Relaxed point defects in Ca2Zr3O8 (C2/m)

Each is one defect in a periodic cell, named by the atoms that it adds and removes. Nearby atoms may have rearranged, and its site needn't be the most stable one. Unless it was free, the lattice is the bulk crystal's, which may come from another functional.

One interstitial Li atom (Ca10LiO40Zr15), relaxed in r2SCAN with the lattice free:
66
Lattice="7.6409 3.2513 -5.0408 -9.3613 0.0121 -5.0552 -24.4017 9.8028 -10.1195" pbc="T T T"
Zr -27.12 11.342 -17.727
Zr -21.433 11.514 -17.732
Ca -18.96 9.797 -15.959
O -20.948 11.233 -15.716
Zr -22.416 9.837 -15.171
O -23.856 11.274 -14.659
O -18.228 11.649 -14.679
Ca -25.884 9.807 -14.41
Ca -14.563 9.797 -14.424
O -22.086 9.824 -13.069
O -27.782 9.819 -13.01
O -16.462 9.801 -13.019
O -10.813 6.538 -12.933
Zr -23.405 8.101 -12.661
Zr -17.755 8.258 -12.653
Zr -12.13 8.083 -12.627
O -13.417 6.526 -12.272
O -19.054 9.801 -12.302
O -19.067 6.522 -12.236
O -7.738 6.535 -12.241
O -24.722 9.839 -12.231
O -13.412 9.804 -12.224
Ca -15.285 6.621 -10.851
Ca -20.925 9.789 -10.883
O -17.231 5.091 -10.65
O -5.942 7.977 -10.678
O -11.556 4.69 -10.627
O -5.929 5.122 -10.647
O -17.276 7.955 -10.634
O -22.937 8.392 -10.644
O -11.614 8.388 -10.627
Zr -18.721 6.509 -10.121
Zr -7.382 6.555 -10.128
O -14.535 4.628 -9.725
O -3.192 4.696 -9.598
O -20.202 5.104 -9.614
O -8.836 5.105 -9.632
O -20.187 7.937 -9.641
O -8.872 7.95 -9.617
O -14.541 8.423 -9.609
Ca -5.161 3.273 -9.468
Ca -10.86 6.552 -9.384
O -12.711 3.284 -7.992
O -1.418 3.279 -8
O -18.406 6.52 -8.03
O -12.771 6.538 -8.003
O -7.063 6.542 -8.023
O -7.001 3.304 -7.864
Zr -14.079 5.003 -7.653
Zr -8.417 4.843 -7.623
Zr -2.747 4.985 -7.575
O 1.648 3.25 -7.287
O -9.675 3.278 -7.275
O -15.368 6.545 -7.314
O -4.083 3.266 -7.133
Li -5.79 3.626 -6.514
Ca -11.575 3.283 -5.852
Ca -0.199 3.264 -5.865
O -7.882 1.463 -5.557
O -2.17 1.828 -5.59
Zr -9.35 0.029 -5.059
Zr -3.549 3.23 -4.983
O -5.138 1.866 -4.589
Ca -7.252 3.253 -4.161
Zr -4.707 1.543 -2.558
Zr 0.984 1.722 -2.523
